Relaxed surfaces of Li5AlCl8 (Cmmm)

Miller indices refer to the conventional cell with roughly a = 7.3 Å, b = 10.3 Å, c = 7.3 Å. A slab's termination, or an adsorbate's site, needn't be the most stable one. Unless it was free, the lattice is the bulk crystal's, which may come from another functional.

A (010) slab (3 Al, 24 Cl and 15 Li atoms), relaxed in r2SCAN+rVV10 with the first 14 atoms held:
42
Lattice="7.1657 0 0 0 7.1539 0 0 0 26.8258" pbc="T T F"
Cl 3.583 3.577 12.065
Cl 0 0 12.244
Li 1.676 1.788 12.243
Li 5.489 1.788 12.243
Cl 0 3.577 12.243
Li 1.676 5.365 12.243
Li 5.489 5.365 12.243
Cl 3.583 0 12.422
Li 0 0 14.761
Al 3.583 0 14.761
Cl 1.941 1.647 14.761
Cl 5.225 1.647 14.761
Cl 1.941 5.507 14.761
Cl 5.225 5.507 14.761
Cl 3.583 0 6.832
Cl 0 0 6.993
Cl 0 3.577 7.151
Li 1.744 1.619 7.299
Li 5.422 1.619 7.299
Li 1.744 5.535 7.299
Li 5.422 5.535 7.299
Cl 3.583 3.577 7.369
Cl 1.938 1.929 9.731
Cl 5.228 1.929 9.731
Li 0 3.577 9.656
Al 3.583 3.577 9.716
Cl 1.938 5.225 9.731
Cl 5.228 5.225 9.731
Cl 3.583 0 17.11
Cl 0 3.577 17.237
Cl 0 0 17.298
Li 1.667 1.763 17.313
Li 5.499 1.763 17.313
Cl 3.583 3.577 17.254
Li 1.667 5.391 17.313
Li 5.499 5.391 17.313
Al 3.583 3.577 19.49
Li 0 3.577 19.658
Cl 1.982 1.999 19.826
Cl 5.184 1.999 19.826
Cl 1.982 5.155 19.826
Cl 5.184 5.155 19.826

A (101) slab (5 Al, 40 Cl and 25 Li atoms), relaxed in r2SCAN+rVV10:
70
Lattice="10.0698 0 0 0 10.1255 0 0 0 24.5965" pbc="T T F"
Cl 0 2.586 6.809
Cl 5.035 7.927 6.857
Cl 5.035 2.151 7.044
Cl 2.49 5.069 7.2
Cl 7.58 5.069 7.2
Cl 2.748 10.067 7.243
Cl 7.322 10.067 7.243
Li 2.253 2.611 7.325
Li 7.817 2.611 7.325
Li 0 4.883 7.305
Li 2.592 7.435 7.32
Li 7.478 7.435 7.32
Cl 0 7.576 7.441
Al 5.035 10.079 7.516
Li 2.523 4.965 9.593
Li 7.547 4.965 9.593
Cl 2.563 2.517 9.746
Cl 7.507 2.517 9.746
Cl 5.035 10.055 9.727
Li 2.453 0.088 9.821
Li 7.617 0.088 9.821
Li 5.035 2.592 9.753
Cl 0 5.258 9.804
Al 0 7.572 9.764
Cl 2.35 7.585 9.788
Cl 7.719 7.585 9.788
Cl 0 9.905 9.753
Cl 5.035 5.084 9.959
Cl 0 7.592 12.098
Li 2.514 2.46 12.195
Li 7.556 2.46 12.195
Li 0 0 12.298
Cl 2.492 0 12.298
Cl 7.578 0 12.298
Cl 5.035 2.735 12.285
Cl 2.705 5.063 12.298
Al 5.035 5.063 12.298
Cl 7.365 5.063 12.298
Cl 5.035 7.39 12.312
Li 2.514 7.665 12.402
Li 7.556 7.665 12.402
Cl 0 2.534 12.499
Cl 5.035 5.042 14.638
Cl 0 0.22 14.844
Cl 2.35 2.541 14.808
Cl 7.719 2.541 14.808
Al 0 2.554 14.832
Cl 0 4.867 14.792
Li 5.035 7.533 14.843
Li 2.453 10.038 14.775
Li 7.617 10.038 14.775
Cl 5.035 0.07 14.87
Cl 2.563 7.609 14.85
Cl 7.507 7.609 14.85
Li 2.523 5.16 15.003
Li 7.547 5.16 15.003
Al 5.035 0.046 17.081
Cl 0 2.55 17.155
Li 2.592 2.69 17.276
Li 7.478 2.69 17.276
Li 0 5.243 17.291
Li 2.253 7.515 17.272
Li 7.817 7.515 17.272
Cl 2.748 0.058 17.353
Cl 7.322 0.058 17.353
Cl 2.49 5.056 17.397
Cl 7.58 5.056 17.397
Cl 5.035 7.974 17.553
Cl 5.035 2.198 17.739
Cl 0 7.539 17.787

A (112) slab (4 Al, 32 Cl and 20 Li atoms), relaxed in r2SCAN+rVV10 with the first 24 atoms held:
56
Lattice="6.1761 0 0 -2.1103 13.6892 0 0 0 27.4223" pbc="T T F"
Cl 2.052 1.242 11.422
Cl 2.987 4.841 11.489
Cl 3.94 7.999 11.476
Li 1.016 3.362 12.087
Li 0 0 12.185
Al 2.033 6.845 12.185
Li 3.049 10.327 12.283
Cl 0.126 5.69 12.894
Cl 1.079 8.848 12.881
Cl 2.014 12.447 12.948
Cl 5.222 2.16 13.136
Li 3.088 0.877 13.613
Li -1.055 7.843 13.809
Cl 2.987 6.56 14.287
Cl 1.907 3.03 14.528
Cl 4.085 9.962 14.474
Cl -1.156 13.561 14.541
Li 3.049 12.082 15.139
Al 0 1.875 15.238
Li 2.033 8.72 15.238
Li 1.016 5.358 15.336
Cl 4.269 0.721 15.947
Cl 5.222 3.879 15.934
Cl -0.019 7.478 16.001
Cl 2.899 12.086 7.011
Li 0.887 11.185 7.801
Cl 3.92 6.186 8.299
Cl -1.14 9.914 8.279
Cl -0.367 13.135 8.362
Al 3.963 11.84 8.983
Li 3.397 8.274 9.12
Li 2.074 5.181 9.26
Li 0.807 1.475 9.415
Cl 0.24 3.704 9.685
Cl 5.079 0.124 9.842
Cl 2.135 10.585 9.803
Cl 1.04 7.169 10.094
Li 5.129 5.683 10.241
Li 0.897 12.773 10.79
Cl -1.218 11.553 11.141
Cl 1.141 10.856 16.281
Li -0.975 9.637 16.633
Li 3.08 3.037 17.181
Cl 0.993 1.551 17.329
Cl 3.13 8.596 17.581
Cl 3.964 11.824 17.619
Cl 1.793 5.016 17.738
Li 1.226 7.245 18.007
Li -0.041 3.539 18.163
Li 4.812 0.446 18.303
Al 2.136 10.569 18.44
Cl 4.289 2.534 19.123
Cl 0.29 9.275 19.06
Cl 1.063 12.495 19.144
Li -0.964 11.224 19.621
Cl 3.2 10.324 20.411

A (021) slab (6 Al, 48 Cl and 30 Li atoms), relaxed in r2SCAN+rVV10:
84
Lattice="9.46 0 0 -4.0501 13.2456 0 0 0 26.4189" pbc="T T F"
Cl 6.871 5.038 7.195
Cl -0.029 11.512 7.213
Li -3.797 13.13 7.209
Cl 7.749 0.701 7.953
Cl 2.122 0.896 8.078
Cl 3.677 4.454 8.091
Cl 4.898 7.58 8.136
Cl -3.216 11.099 8.11
Li 7.477 3.002 8.238
Li 1.896 12.527 8.238
Li -0.682 5.945 8.38
Li 0.75 9.462 8.378
Cl 1.234 7.232 8.797
Al 5.416 5.564 8.949
Al -1.341 12.11 9.031
Cl 0.109 3.793 9.069
Cl 2.767 10.5 9.097
Li 2.111 5.094 9.756
Li 3.326 8.145 9.817
Li 0.911 1.779 10.072
Cl 6.096 3.491 10.07
Cl 7.297 6.525 10.112
Cl -0.769 10.113 10.092
Li 4.789 11.362 10.096
Cl 0.498 13.154 10.053
Cl -2.657 12.681 10.929
Cl 4.148 6.029 10.966
Li -1.33 4.425 11.191
Li 1.369 11.013 11.227
Cl 2.709 2.775 11.332
Cl 5.359 9.385 11.341
Cl -0.435 2.27 12.22
Li 4.861 3.877 12.213
Cl 0.793 5.329 12.224
Cl 2.212 8.897 12.234
Cl 3.476 11.946 12.23
Li 3.488 0.522 12.285
Li 6.15 7.092 12.259
Li -1.944 10.436 12.317
Cl 5.471 1.627 13.21
Al 1.415 3.335 13.2
Cl 6.799 4.95 13.226
Cl -1.321 8.268 13.193
Al 4.063 9.883 13.219
Cl 0.007 11.59 13.209
Li 7.423 2.782 14.102
Li 1.991 12.696 14.134
Cl 2.002 1.271 14.189
Cl 3.266 4.32 14.185
Li -0.671 6.125 14.16
Cl 4.685 7.888 14.195
Li 0.617 9.341 14.206
Cl 5.913 10.948 14.199
Cl 0.12 3.833 15.078
Cl 2.769 10.443 15.087
Li 4.109 2.204 15.192
Li -2.651 8.792 15.227
Cl 8.135 0.537 15.49
Cl 1.33 7.189 15.453
Li 0.689 1.856 16.323
Cl 6.248 3.105 16.327
Cl -1.818 6.693 16.307
Cl -0.618 9.726 16.349
Li 4.567 11.438 16.347
Cl 4.98 0.064 16.366
Li 2.152 5.072 16.602
Li 3.368 8.124 16.663
Cl 2.712 2.717 17.322
Cl 5.369 9.425 17.35
Al 6.82 1.108 17.388
Al 0.063 7.654 17.47
Cl 4.245 5.986 17.622
Li 4.728 3.756 18.041
Li 6.161 7.273 18.039
Li 3.582 0.691 18.181
Li -1.998 10.216 18.181
Cl 8.694 2.119 18.309
Cl 0.581 5.638 18.283
Cl 1.801 8.764 18.328
Cl 3.356 12.322 18.341
Cl -2.271 12.517 18.466
Li 9.275 0.087 19.21
Cl 5.507 1.706 19.206
Cl -1.392 8.18 19.224

A (130) slab (4 Al, 32 Cl and 20 Li atoms), relaxed in r2SCAN+rVV10 with the first 22 atoms held:
56
Lattice="7.1657 0 0 0 11.8533 0 0 0 26.0537" pbc="T T F"
Cl 3.583 0.993 11.265
Cl 0 1.069 11.426
Cl 1.941 6.868 11.486
Cl 5.225 6.868 11.486
Li 0 5.377 12.186
Al 3.583 5.377 12.186
Li 1.676 11.304 12.186
Li 5.489 11.304 12.186
Cl 1.941 3.886 12.886
Cl 5.225 3.886 12.886
Cl 0 9.685 12.946
Cl 3.583 9.76 13.107
Li 1.676 8.065 13.705
Li 5.489 8.065 13.705
Cl 3.583 6.37 14.304
Cl 1.941 0.392 14.525
Cl 5.225 0.392 14.525
Cl 0 6.446 14.465
Li 1.676 4.827 15.225
Li 5.489 4.827 15.225
Li 0 10.754 15.225
Al 3.583 10.754 15.225
Cl 3.583 10.584 7.121
Li 2.033 8.875 8.027
Li 5.132 8.875 8.027
Cl 3.583 7.119 8.07
Cl 0 7.618 8.182
Cl 1.922 1.399 8.409
Cl 5.244 1.399 8.409
Al 3.583 11.828 9.077
Li 1.681 6.041 9.173
Li 5.485 6.041 9.173
Li 0 0.134 9.274
Cl 0 4.358 9.819
Cl 1.902 10.349 9.895
Cl 5.264 10.349 9.895
Cl 3.583 4.354 10.072
Li 1.714 2.66 10.585
Li 5.452 2.66 10.585
Cl 0 3.198 15.95
Cl 1.937 9.244 15.907
Cl 5.229 9.244 15.907
Cl 3.583 3.172 15.966
Li 1.669 1.602 16.801
Li 5.497 1.602 16.801
Cl 3.583 11.65 17.405
Cl 0 0.018 17.485
Cl 1.988 5.732 17.585
Cl 5.178 5.732 17.585
Al 3.583 4.171 17.976
Li 0 4.298 18.146
Li 1.469 10.074 18.149
Li 5.697 10.074 18.149
Cl 1.981 2.888 18.956
Cl 5.185 2.888 18.956
Cl 0 8.809 19.211

A (201) slab (8 Al, 64 Cl and 40 Li atoms), relaxed in r2SCAN+rVV10:
112
Lattice="10.0698 0 0 0 16.0177 0 0 0 26.8615" pbc="T T F"
Cl 1.895 3.448 6.691
Cl 8.175 3.448 6.691
Cl 5.035 13.639 7.012
Al 0 3.806 7.609
Li 2.572 5.86 7.932
Li 7.498 5.86 7.932
Cl 5.035 5.504 7.959
Cl 0 5.925 7.967
Cl 0 13.487 7.963
Li 3.135 13.964 8.058
Li 6.935 13.964 8.058
Cl 2.361 0.087 8.614
Cl 7.709 0.087 8.614
Cl 2.638 8.07 8.601
Cl 7.431 8.07 8.601
Li 0 15.756 8.7
Li 5.035 8.277 8.824
Cl 5.035 10.547 9.188
Cl 0 2.625 9.425
Cl 5.035 2.584 9.436
Li 2.586 2.235 9.495
Li 7.483 2.235 9.495
Cl 0 10.56 9.451
Li 2.772 10.301 9.566
Li 7.297 10.301 9.566
Al 0 12.746 10.123
Cl 2.693 4.78 10.171
Al 5.035 4.795 10.192
Cl 7.377 4.78 10.171
Cl 2.365 12.795 10.166
Cl 7.705 12.795 10.166
Li 2.51 7.381 10.916
Li 7.559 7.381 10.916
Li 2.468 15.34 10.948
Li 7.602 15.34 10.948
Cl 5.035 6.96 10.977
Cl 0 14.959 10.975
Cl 0 7.131 11.246
Cl 5.035 15.162 11.18
Cl 2.517 1.616 11.833
Li 5.035 1.579 11.827
Cl 7.553 1.616 11.833
Li 0 9.616 11.799
Cl 2.512 9.592 11.868
Cl 7.558 9.592 11.868
Cl 5.035 4.04 12.395
Cl 0 12.057 12.37
Li 2.514 3.915 12.708
Li 7.556 3.915 12.708
Cl 0 4.195 12.717
Li 2.514 11.907 12.651
Li 7.556 11.907 12.651
Cl 5.035 12.216 12.665
Cl 2.339 6.383 13.449
Cl 7.731 6.383 13.449
Cl 2.696 14.427 13.412
Al 5.035 14.398 13.399
Cl 7.374 14.427 13.412
Al 0 6.412 13.462
Cl 5.035 0.598 14.144
Li 2.521 0.878 14.153
Li 7.549 0.878 14.153
Cl 0 8.594 14.196
Li 2.521 8.903 14.21
Li 7.549 8.903 14.21
Cl 0 0.753 14.467
Cl 5.035 8.753 14.492
Li 0 3.214 15.034
Cl 2.518 3.177 15.029
Cl 7.552 3.177 15.029
Cl 2.523 11.219 14.994
Cl 7.547 11.219 14.994
Li 5.035 11.194 15.063
Cl 5.035 13.679 15.616
Cl 0 5.648 15.682
Li 2.567 5.47 15.914
Li 7.503 5.47 15.914
Cl 5.035 5.851 15.887
Li 2.524 13.43 15.945
Li 7.545 13.43 15.945
Cl 0 13.85 15.885
Cl 2.342 0.013 16.69
Cl 7.728 0.013 16.69
Cl 2.67 8.016 16.696
Cl 7.4 8.016 16.696
Al 5.035 8.064 16.739
Al 0 16.015 16.669
Li 2.262 10.509 17.295
Li 7.807 10.509 17.295
Cl 0 2.208 17.425
Cl 5.035 2.167 17.437
Li 2.449 2.558 17.366
Li 7.621 2.558 17.366
Cl 5.035 10.25 17.411
Cl 0 10.263 17.674
Li 0 12.533 18.037
Cl 2.674 4.706 18.247
Cl 7.396 4.706 18.247
Li 5.035 5.054 18.162
Cl 2.397 12.74 18.26
Cl 7.673 12.74 18.26
Li 1.9 6.846 18.804
Li 8.169 6.846 18.804
Cl 5.035 7.323 18.899
Li 2.463 14.95 18.93
Cl 5.035 14.886 18.895
Li 7.606 14.95 18.93
Cl 0 15.306 18.903
Al 5.035 0.986 19.252
Cl 0 7.172 19.85
Cl 3.14 1.345 20.17
Cl 6.929 1.345 20.17

A (110) slab (2 Al, 16 Cl and 10 Li atoms), relaxed in r2SCAN+rVV10:
28
Lattice="6.1761 0 0 0 7.1657 0 0 0 25.7239" pbc="T T F"
Li 1.062 5.448 7.541
Cl 2.092 7.164 8.48
Cl 5.194 1.937 8.614
Cl 1.901 3.578 8.577
Cl 5.185 5.225 8.556
Li 0.003 0.066 9.927
Li 3.112 1.674 9.9
Al 6.159 3.53 9.931
Li 3.049 5.512 9.995
Cl 0.963 1.934 11.29
Cl 4.261 3.594 11.3
Cl 0.918 5.221 11.253
Cl 4.125 0.006 11.411
Li 5.157 1.675 12.871
Li 5.163 5.49 12.853
Cl 0.018 7.16 14.313
Cl 6.058 3.572 14.424
Cl 3.181 5.232 14.434
Cl 3.226 1.944 14.471
Li 1.094 1.654 15.729
Al 4.16 3.635 15.793
Li 1.031 5.491 15.824
Li 4.14 7.1 15.797
Cl 2.242 3.588 17.147
Cl 5.125 5.229 17.11
Cl 2.051 0.002 17.244
Cl 5.134 1.941 17.168
Li 3.081 1.718 18.183

A (001) slab (4 Al, 32 Cl and 20 Li atoms), relaxed in r2SCAN+rVV10:
56
Lattice="7.1539 0 0 0 10.0698 0 0 0 28.3914" pbc="T T F"
Cl 0 2.314 7.044
Cl 0 7.756 7.044
Li 0 0 7.307
Li 1.54 2.631 8.747
Li 5.614 2.631 8.747
Li 1.54 7.439 8.747
Li 5.614 7.439 8.747
Cl 1.927 5.035 8.877
Cl 5.227 5.035 8.877
Cl 1.675 0 9.088
Cl 5.479 0 9.088
Cl 3.577 2.695 10.479
Al 3.577 5.035 10.48
Cl 3.577 7.375 10.479
Al 0 0 10.697
Cl 0 2.355 10.694
Cl 0 7.715 10.694
Cl 1.947 5.035 12.188
Cl 5.207 5.035 12.188
Cl 1.643 0 12.331
Cl 5.51 0 12.331
Li 1.801 2.539 12.525
Li 5.353 2.539 12.525
Li 1.801 7.53 12.525
Li 5.353 7.53 12.525
Li 3.577 5.035 14.121
Cl 0 2.522 14.225
Cl 3.577 2.513 14.167
Cl 0 7.548 14.225
Cl 3.577 7.557 14.167
Li 0 0 14.271
Li 1.776 2.495 15.866
Li 5.378 2.495 15.866
Li 1.776 7.574 15.866
Li 5.378 7.574 15.866
Cl 1.933 5.035 16.06
Cl 5.22 5.035 16.06
Cl 1.63 0 16.204
Cl 5.524 0 16.204
Cl 3.577 2.68 17.697
Al 3.577 5.035 17.695
Cl 3.577 7.39 17.697
Al 0 0 17.911
Cl 0 2.34 17.913
Cl 0 7.73 17.913
Cl 1.902 5.035 19.303
Cl 5.251 5.035 19.303
Cl 1.65 0 19.514
Cl 5.504 0 19.514
Li 2.037 2.404 19.644
Li 5.117 2.404 19.644
Li 2.037 7.666 19.644
Li 5.117 7.666 19.644
Li 3.577 5.035 21.084
Cl 3.577 2.721 21.347
Cl 3.577 7.349 21.347

A (112) slab (4 Al, 32 Cl and 20 Li atoms), relaxed in r2SCAN+rVV10:
56
Lattice="6.1761 0 0 -2.1103 13.6892 0 0 0 26.0749" pbc="T T F"
Cl 2.652 2.98 7.225
Li 4.614 4.022 7.418
Cl -1.456 10.003 7.43
Cl 4.02 6.25 7.694
Cl -0.214 12.944 7.789
Li 3.21 8.411 8.445
Li 1.325 1.544 8.488
Li 2.048 4.917 8.488
Al 4.254 11.743 8.69
Cl 5.258 0.035 8.976
Cl -0.068 3.71 9.164
Cl 2.236 10.671 9.243
Cl 1.076 7.138 9.386
Li 5.107 5.889 9.83
Li 1.05 12.785 9.951
Cl -1.035 11.465 10.708
Cl 2.063 1.243 10.752
Cl 2.964 4.826 10.808
Cl 3.937 7.987 10.825
Li 0.991 3.361 11.385
Li 0.033 0.039 11.526
Al 2.006 6.83 11.497
Li 2.98 10.324 11.617
Cl 0.108 5.677 12.2
Cl 1.051 8.829 12.21
Cl 2.083 12.499 12.245
Cl 5.244 2.18 12.463
Li 3.114 0.89 12.922
Li -1.081 7.83 13.153
Cl 2.965 6.54 13.612
Cl 4.016 9.911 13.83
Cl 1.925 3.044 13.875
Cl -1.128 13.58 13.865
Li 2 8.681 14.549
Li 3.119 12.085 14.458
Al 0.027 1.89 14.578
Li 1.042 5.359 14.69
Cl 4.273 0.733 15.25
Cl 5.245 3.894 15.266
Cl -0.031 7.477 15.323
Cl 0.958 10.944 15.367
Li -1.127 9.625 16.124
Li 3.102 2.831 16.245
Cl 0.957 1.582 16.689
Cl 3.862 11.738 16.832
Cl 2.1 5.01 16.91
Cl 2.951 8.685 17.099
Al 1.845 10.667 17.385
Li 4.999 0.31 17.63
Li -0.015 3.803 17.587
Li 0.708 7.176 17.587
Cl 0.136 9.465 18.286
Cl 4.189 2.47 18.381
Cl 1.378 12.406 18.645
Li 3.595 4.698 18.657
Cl -0.619 5.74 18.85

A (101) slab (5 Al, 40 Cl and 25 Li atoms), relaxed in r2SCAN+rVV10:
70
Lattice="10.0698 0 0 0 10.1255 0 0 0 28.8371" pbc="T T F"
Cl 0 7.673 7.018
Al 0 7.572 9.174
Cl 2.757 2.402 9.273
Cl 7.313 2.402 9.273
Cl 0 5.241 9.308
Li 2.384 4.93 9.419
Li 7.686 4.93 9.419
Cl 2.362 7.627 9.368
Cl 7.708 7.627 9.368
Cl 0 10.003 9.366
Li 2.31 0.043 9.531
Li 7.76 0.043 9.531
Li 5.035 2.763 9.562
Cl 5.035 5.121 9.569
Cl 0 7.61 11.619
Li 2.52 2.428 11.749
Li 7.549 2.428 11.749
Cl 2.556 0.006 11.898
Cl 7.514 0.006 11.898
Cl 2.69 5.047 11.891
Cl 7.379 5.047 11.891
Al 5.035 5.099 11.921
Cl 5.035 7.4 11.906
Li 2.452 7.665 11.904
Li 7.618 7.665 11.904
Li 0 10.082 11.892
Cl 5.035 2.766 11.963
Cl 0 2.525 12.074
Cl 5.035 5.084 14.234
Li 2.502 10.03 14.335
Li 7.568 10.03 14.335
Cl 0 0.208 14.421
Al 0 2.536 14.419
Cl 2.329 2.536 14.419
Cl 7.741 2.536 14.419
Cl 0 4.863 14.416
Cl 2.507 7.598 14.419
Li 5.035 7.598 14.419
Cl 7.563 7.598 14.419
Li 2.502 5.167 14.502
Li 7.568 5.167 14.502
Cl 5.035 10.113 14.603
Cl 0 2.546 16.763
Cl 2.69 0.024 16.946
Cl 7.379 0.024 16.946
Cl 5.035 2.305 16.874
Li 0 5.114 16.946
Cl 2.556 5.065 16.939
Cl 7.514 5.065 16.939
Li 2.452 7.532 16.933
Li 7.618 7.532 16.933
Cl 5.035 7.797 16.931
Al 5.035 10.098 16.916
Li 2.52 2.643 17.088
Li 7.549 2.643 17.088
Cl 0 7.586 17.218
Li 5.035 2.308 19.275
Li 2.31 5.028 19.306
Li 7.76 5.028 19.306
Cl 5.035 10.075 19.268
Li 2.384 0.141 19.418
Li 7.686 0.141 19.418
Cl 0 5.194 19.472
Cl 2.362 7.569 19.47
Cl 7.708 7.569 19.47
Cl 0 9.956 19.529
Cl 2.757 2.67 19.564
Cl 7.313 2.67 19.564
Al 0 7.625 19.663
Cl 0 7.524 21.819

A (100) slab (3 Al, 24 Cl and 15 Li atoms), relaxed in r2SCAN+rVV10:
42
Lattice="7.1657 0 0 0 10.0698 0 0 0 24.7908" pbc="T T F"
Cl 1.937 0.035 7.094
Cl 5.229 10.035 7.094
Li 1.722 2.284 7.465
Li 5.444 7.786 7.465
Li 0 0 8.78
Al 3.583 0 8.751
Cl 3.605 2.35 8.783
Cl 0.001 2.564 8.829
Cl 7.165 7.506 8.829
Cl 3.56 7.719 8.783
Cl 5.226 0.004 10.403
Cl 1.94 10.066 10.403
Li 1.663 2.51 10.616
Li 5.498 2.52 10.582
Li 1.668 7.549 10.582
Li 5.503 7.56 10.616
Cl 1.939 5.034 10.751
Cl 5.227 5.035 10.751
Cl 7.157 2.507 12.395
Cl 3.58 2.692 12.395
Li 0 5.035 12.395
Al 3.583 5.035 12.395
Cl 3.585 7.378 12.395
Cl 0.008 7.562 12.395
Cl 1.939 5.034 14.04
Cl 5.227 5.035 14.04
Li 1.663 2.51 14.175
Li 5.498 2.52 14.209
Li 1.668 7.549 14.209
Li 5.503 7.56 14.175
Cl 5.226 0.004 14.388
Cl 1.94 10.066 14.388
Li 0 0 16.011
Al 3.583 0 16.04
Cl 3.605 2.35 16.008
Cl 0.001 2.564 15.962
Cl 7.165 7.506 15.962
Cl 3.56 7.719 16.008
Li 1.722 2.284 17.326
Li 5.444 7.786 17.326
Cl 1.937 0.035 17.697
Cl 5.229 10.035 17.697

A (130) slab (4 Al, 32 Cl and 20 Li atoms), relaxed in r2SCAN+rVV10:
56
Lattice="7.1657 0 0 0 11.8533 0 0 0 26.2149" pbc="T T F"
Cl 3.61 8.043 7.337
Cl 0.175 8.664 7.697
Cl 2.001 2.517 7.799
Cl 5.209 2.607 7.837
Li 2.165 9.673 7.765
Li 1.729 7.013 8.365
Li 5.531 7.531 8.483
Li 7.124 1.226 8.63
Al 3.623 1.316 8.797
Cl 5.152 11.543 9.074
Cl 0.003 5.452 9.228
Cl 1.964 11.551 9.164
Cl 3.565 5.406 9.514
Li 1.638 3.886 10.033
Li 5.523 3.908 9.992
Cl 3.576 2.163 10.843
Cl 7.162 2.188 10.821
Cl 1.953 7.971 10.881
Cl 5.222 7.978 10.902
Li 0.01 6.512 11.517
Li 5.501 0.504 11.579
Al 3.573 6.467 11.57
Li 1.64 0.555 11.663
Cl 1.909 5.007 12.305
Cl 5.25 4.999 12.277
Cl 7.162 10.77 12.321
Cl 3.577 10.871 12.498
Li 1.692 9.161 13.086
Li 5.474 9.169 13.129
Cl 3.589 7.459 13.717
Cl 1.916 1.477 13.938
Cl 5.257 1.47 13.91
Cl 0.004 7.56 13.894
Al 3.592 0.01 14.645
Li 5.526 5.922 14.552
Li 1.665 5.973 14.636
Li 7.156 11.818 14.698
Cl 1.944 10.352 15.313
Cl 5.213 10.358 15.334
Cl 0.004 4.288 15.394
Cl 3.59 4.314 15.372
Li 1.643 2.568 16.223
Li 5.527 2.59 16.182
Cl 3.601 1.07 16.701
Cl 7.163 1.025 16.987
Cl 2.013 6.787 17.141
Cl 5.202 6.779 17.051
Al 3.543 5.16 17.418
Li 0.041 5.251 17.585
Li 1.635 10.799 17.732
Li 5.437 11.317 17.85
Cl 1.956 3.87 18.378
Cl 5.164 3.96 18.416
Li 5.001 8.657 18.45
Cl 6.991 9.666 18.518
Cl 3.555 10.286 18.878

A (201) slab (8 Al, 64 Cl and 40 Li atoms), relaxed in r2SCAN+rVV10:
112
Lattice="10.0698 0 0 0 16.0177 0 0 0 26.8615" pbc="T T F"
Cl 2.293 0.276 6.877
Cl 7.777 0.276 6.877
Li 0 0.701 6.883
Cl 5.035 10.234 7.152
Cl 0 2.913 7.545
Cl 5.035 2.853 7.791
Cl 0 10.852 7.796
Li 2.227 2.385 7.87
Li 7.843 2.385 7.87
Li 3.119 10.717 8.108
Li 6.951 10.717 8.108
Cl 2.748 4.873 8.696
Cl 7.322 4.873 8.696
Cl 2.296 12.878 8.699
Cl 7.774 12.878 8.699
Al 5.035 4.758 8.943
Cl 5.035 7.007 9.01
Al 0 12.752 8.983
Li 2.536 15.427 8.981
Li 7.534 15.427 8.981
Cl 0 14.957 9.287
Li 2.617 7.199 9.536
Li 7.453 7.199 9.536
Cl 0 7.126 9.591
Cl 5.035 15.14 9.595
Li 0 9.559 10.105
Cl 2.514 9.574 10.13
Cl 7.556 9.574 10.13
Li 5.035 1.536 10.182
Cl 2.563 1.604 10.222
Cl 7.507 1.604 10.222
Li 2.454 3.85 11.036
Li 7.615 3.85 11.036
Cl 5.035 4.08 11.049
Cl 0 4.225 11.11
Cl 0 11.971 11.053
Li 2.565 11.966 11.119
Li 7.505 11.966 11.119
Cl 5.035 12.186 11.065
Al 0 6.418 11.833
Al 5.035 14.426 11.817
Cl 2.345 6.423 11.856
Cl 7.724 6.423 11.856
Cl 2.71 14.398 11.85
Cl 7.36 14.398 11.85
Cl 0 8.63 12.517
Li 2.525 8.932 12.541
Li 7.544 8.932 12.541
Cl 5.035 0.603 12.563
Li 2.5 0.859 12.55
Li 7.57 0.859 12.55
Cl 0 0.738 12.825
Cl 5.035 8.691 12.805
Li 0 3.188 13.435
Cl 2.48 3.216 13.439
Cl 7.59 3.216 13.439
Cl 2.555 11.183 13.423
Li 5.035 11.211 13.427
Cl 7.515 11.183 13.423
Cl 5.035 13.661 14.036
Cl 0 5.708 14.057
Li 2.51 5.467 14.321
Li 7.56 5.467 14.321
Cl 5.035 5.769 14.344
Li 2.535 13.54 14.311
Li 7.535 13.54 14.311
Cl 0 13.796 14.298
Cl 2.325 0.001 15.011
Cl 7.745 0.001 15.011
Cl 2.689 7.976 15.005
Al 5.035 7.981 15.028
Cl 7.38 7.976 15.005
Al 0 15.991 15.044
Li 2.47 2.433 15.742
Li 7.599 2.433 15.742
Cl 0 2.213 15.797
Cl 5.035 2.428 15.809
Cl 5.035 10.174 15.752
Cl 0 10.319 15.812
Li 2.581 10.549 15.826
Li 7.489 10.549 15.826
Cl 2.472 12.795 16.64
Cl 7.598 12.795 16.64
Cl 2.521 4.825 16.732
Cl 7.549 4.825 16.732
Li 0 12.863 16.68
Li 5.035 4.84 16.757
Li 2.418 7.2 17.325
Li 7.651 7.2 17.325
Cl 5.035 7.273 17.27
Cl 0 15.276 17.266
Cl 5.035 15.46 17.575
Al 5.035 1.647 17.879
Cl 0 7.392 17.852
Al 0 9.641 17.918
Li 2.499 14.989 17.88
Li 7.571 14.989 17.88
Cl 2.739 1.521 18.163
Cl 7.331 1.521 18.163
Cl 2.287 9.526 18.166
Cl 7.783 9.526 18.166
Li 1.916 3.682 18.754
Li 8.153 3.682 18.754
Li 2.808 12.014 18.992
Li 7.262 12.014 18.992
Cl 5.035 3.547 19.065
Cl 0 11.546 19.07
Cl 5.035 11.486 19.316
Cl 0 4.165 19.709
Li 5.035 13.698 19.978
Cl 2.742 14.123 19.985
Cl 7.328 14.123 19.985
